Relaxed surfaces of CaAgF4 (I4/mcm)

Miller indices refer to the conventional cell with roughly a = 5.5 Å, c = 10.9 Å. A slab's termination, or an adsorbate's site, needn't be the most stable one. Unless it was free, the lattice is the bulk crystal's, which may come from another functional.

A (112) slab (16 Ag, 16 Ca and 64 F atoms), relaxed in r2SCAN:
96
Lattice="7.7647 0 0 0 13.3678 0 0 0 26.6676" pbc="T T F"
F 5.824 1.602 7.552
F 5.824 8.286 7.552
F 4.192 4.502 7.85
F 7.455 4.502 7.85
F 4.192 11.186 7.85
F 7.455 11.186 7.85
F 1.941 0.895 8.064
F 1.941 7.579 8.064
Ag 1.941 5.556 8.504
Ag 1.941 12.24 8.504
Ca 3.98 2.273 8.6
Ca 7.667 2.273 8.6
Ag 5.824 5.629 8.561
Ca 3.98 8.957 8.6
Ca 7.667 8.957 8.6
Ag 5.824 12.313 8.561
F 1.941 3.516 8.819
F 1.941 10.2 8.819
F 4.291 0.115 9.425
F 7.356 0.115 9.425
F 4.291 6.798 9.425
F 7.356 6.798 9.425
F 5.824 3.127 9.725
F 5.824 9.811 9.725
F 1.941 5.885 10.667
F 1.941 12.569 10.667
F 0.44 2.204 10.87
F 3.442 2.204 10.87
F 0.44 8.888 10.87
F 3.442 8.888 10.87
F 5.824 5.458 11.399
F 5.824 12.142 11.399
Ca 0.008 0.029 11.731
Ca 3.874 0.029 11.731
Ag 1.941 3.385 11.749
Ca 0.008 6.712 11.731
Ca 3.874 6.712 11.731
Ag 1.941 10.069 11.749
Ag 5.824 3.397 11.793
Ag 5.824 10.081 11.793
F 5.824 1.328 12.127
F 5.824 8.012 12.127
F 0.422 4.551 12.611
F 3.461 4.551 12.611
F 0.422 11.235 12.611
F 3.461 11.235 12.611
F 1.941 0.834 12.797
F 1.941 7.518 12.797
F 5.824 3.676 13.87
F 5.824 10.36 13.87
F 4.304 6.643 14.057
F 7.343 6.643 14.057
F 4.304 13.327 14.057
F 7.343 13.327 14.057
F 1.941 3.182 14.541
F 1.941 9.866 14.541
Ag 1.941 1.113 14.875
Ag 5.824 1.125 14.919
Ca 3.891 4.482 14.936
Ca 7.756 4.482 14.936
Ag 1.941 7.797 14.875
Ag 5.824 7.809 14.919
Ca 3.891 11.166 14.936
Ca 7.756 11.166 14.936
F 1.941 5.736 15.269
F 1.941 12.42 15.269
F 4.322 2.306 15.797
F 7.325 2.306 15.797
F 4.322 8.99 15.797
F 7.325 8.99 15.797
F 5.824 5.309 16.001
F 5.824 11.993 16.001
F 1.941 1.383 16.942
F 1.941 8.067 16.942
F 0.408 4.396 17.242
F 3.474 4.396 17.242
F 0.408 11.08 17.242
F 3.474 11.08 17.242
F 5.824 0.994 17.848
F 5.824 7.678 17.848
Ca 0.097 2.237 18.068
Ca 3.785 2.237 18.068
Ag 1.941 5.565 18.106
Ca 0.097 8.921 18.068
Ca 3.785 8.921 18.068
Ag 1.941 12.249 18.106
Ag 5.824 5.638 18.164
Ag 5.824 12.321 18.164
F 5.824 3.615 18.603
F 5.824 10.299 18.603
F 0.309 0.008 18.817
F 3.573 0.008 18.817
F 0.309 6.692 18.817
F 3.573 6.692 18.817
F 1.941 2.908 19.116
F 1.941 9.592 19.116

A (100) slab (8 Ag, 8 Ca and 32 F atoms), relaxed in r2SCAN:
48
Lattice="5.4905 0 0 0 10.8815 0 0 0 25.3971" pbc="T T F"
F 4.119 1.43 7.569
F 1.372 4.011 7.569
F 1.372 6.871 7.569
F 4.119 9.451 7.569
Ag 2.98 0 8.511
Ag 2.511 5.441 8.511
Ca 0 2.72 8.686
Ca 0 8.161 8.686
F 1.742 1.441 9.502
F 3.748 4 9.502
F 3.748 6.882 9.502
F 1.742 9.44 9.502
F 4.447 1.478 10.344
F 1.044 3.963 10.344
F 1.044 6.918 10.344
F 4.447 9.404 10.344
Ag 0.039 0 11.349
Ca 2.745 2.72 11.29
Ag 5.452 5.441 11.349
Ca 2.745 8.161 11.29
F 1.113 1.465 12.371
F 4.378 3.976 12.371
F 4.378 6.906 12.371
F 1.113 9.416 12.371
F 3.858 1.465 13.026
F 1.633 3.976 13.026
F 1.633 6.906 13.026
F 3.858 9.416 13.026
Ag 2.784 0 14.048
Ag 2.707 5.441 14.048
Ca 0 2.72 14.107
Ca 0 8.161 14.107
F 1.702 1.478 15.053
F 3.789 3.963 15.053
F 3.789 6.918 15.053
F 1.702 9.404 15.053
F 4.488 1.441 15.895
F 1.003 4 15.895
F 1.003 6.882 15.895
F 4.488 9.44 15.895
Ca 2.745 2.72 16.711
Ca 2.745 8.161 16.711
Ag 0.235 0 16.886
Ag 5.256 5.441 16.886
F 1.373 1.43 17.828
F 4.117 4.011 17.828
F 4.117 6.871 17.828
F 1.373 9.451 17.828

A (111) slab (12 Ag, 12 Ca and 48 F atoms, net moment 2 μB), relaxed in r2SCAN with the first 30 atoms held:
72
Lattice="7.7647 0 0 3.8824 11.5533 0 0 0 26.392" pbc="T T F"
F 8.192 10.836 11.167
F 11.22 10.836 11.167
F 5.824 4.916 11.569
Ag 1.941 0.652 11.655
Ag 5.824 0.652 11.655
F 9.706 7.942 11.741
F 4.309 2.021 12.144
F 7.338 2.021 12.144
F 5.824 7.655 12.546
Ca 3.882 8.991 12.569
Ca 7.765 8.991 12.569
F 5.824 10.328 12.593
F 3.455 4.407 12.995
F 8.192 4.407 12.995
F 9.706 10.041 13.397
Ag 1.941 5.777 13.483
Ag 5.824 5.777 13.483
F 1.941 1.513 13.57
F 3.455 7.146 13.972
F 8.192 7.146 13.972
F 5.824 1.226 14.374
Ca 3.882 2.562 14.398
Ca 7.765 2.562 14.398
F 5.824 3.899 14.421
F 4.309 9.532 14.823
F 7.338 9.532 14.823
F 1.941 3.612 15.225
Ag 5.824 10.901 15.312
Ag 9.706 10.901 15.312
F 5.824 6.637 15.398
F 0.489 0.583 7.592
F 3.394 0.583 7.592
Ag 5.824 1.792 8.008
Ag 1.941 1.8 8.069
F 5.824 9.261 8.11
F 3.381 3.049 8.452
F 8.266 3.049 8.452
F 9.706 11.198 8.603
F 9.706 8.663 8.723
Ca 3.947 10.151 8.947
Ca 7.701 10.151 8.947
F 4.183 5.8 9.422
F 7.464 5.8 9.422
Ag 9.706 6.933 9.789
Ag 5.824 7.048 9.83
F 5.824 11.324 9.765
F 5.824 2.896 9.925
F 4.288 8.403 10.349
F 7.359 8.403 10.349
F 1.941 2.528 10.718
Ca 3.912 3.872 10.719
Ca 7.735 3.872 10.719
F 1.941 5.154 10.78
F 0.445 0.737 15.818
F 3.438 0.737 15.818
F 9.706 6.453 16.2
Ca 3.963 7.732 16.213
Ca 7.684 7.732 16.213
F 9.706 9.023 16.317
F 4.305 3.188 16.631
F 7.342 3.188 16.631
F 5.824 8.674 17.031
Ag 5.824 4.565 17.136
F 5.824 0.214 17.218
Ag 1.941 4.666 17.16
F 4.176 5.812 17.552
F 7.471 5.812 17.552
Ca 3.896 1.414 17.976
Ca 7.751 1.414 17.976
F 1.941 2.947 18.221
F 1.941 0.409 18.4
F 5.824 2.132 18.923

A (110) slab (12 Ag, 12 Ca and 48 F atoms), relaxed in r2SCAN with the first 24 atoms held:
72
Lattice="7.7647 0 0 0 10.8815 0 0 0 25.1529" pbc="T T F"
F 1.941 1.454 11.392
F 5.824 3.987 11.392
F 5.824 6.894 11.392
F 1.941 9.428 11.392
Ca 0 2.72 11.819
Ca 3.882 2.72 11.819
Ca 0 8.161 11.819
Ca 3.882 8.161 11.819
F 5.824 1.454 12.246
F 1.941 3.987 12.246
F 1.941 6.894 12.246
F 5.824 9.428 12.246
Ag 1.941 0 13.761
Ag 5.824 0 13.761
F 0.427 1.454 13.761
F 3.455 1.454 13.761
F 4.309 3.987 13.761
F 7.338 3.987 13.761
Ag 1.941 5.441 13.761
Ag 5.824 5.441 13.761
F 4.309 6.894 13.761
F 7.338 6.894 13.761
F 0.427 9.428 13.761
F 3.455 9.428 13.761
F 5.824 1.717 7.364
F 1.941 3.723 7.364
F 1.941 7.158 7.364
F 5.824 9.164 7.364
Ca 0 2.72 8.013
Ca 3.882 2.72 8.013
Ca 0 8.161 8.013
Ca 3.882 8.161 8.013
F 1.941 1.393 8.309
F 5.824 4.048 8.309
F 5.824 6.834 8.309
F 1.941 9.488 8.309
Ag 5.824 0 9.786
Ag 1.941 5.441 9.786
Ag 1.941 0 9.858
F 4.311 1.449 9.872
F 7.336 1.449 9.872
F 0.429 3.992 9.872
F 3.454 3.992 9.872
Ag 5.824 5.441 9.858
F 0.429 6.89 9.872
F 3.454 6.89 9.872
F 4.311 9.433 9.872
F 7.336 9.433 9.872
F 5.824 1.413 15.293
F 1.941 4.028 15.293
F 1.941 6.854 15.293
F 5.824 9.468 15.293
Ca 0 2.72 15.705
Ca 3.882 2.72 15.705
Ca 0 8.161 15.705
Ca 3.882 8.161 15.705
F 1.941 1.601 16.167
F 5.824 3.839 16.167
F 5.824 7.042 16.167
F 1.941 9.28 16.167
Ag 5.824 0 17.582
F 4.376 1.305 17.641
F 7.271 1.305 17.641
F 0.493 4.135 17.641
F 3.389 4.135 17.641
Ag 1.941 5.441 17.582
F 0.493 6.746 17.641
F 3.389 6.746 17.641
F 4.376 9.576 17.641
F 7.271 9.576 17.641
Ag 1.941 0 17.704
Ag 5.824 5.441 17.704
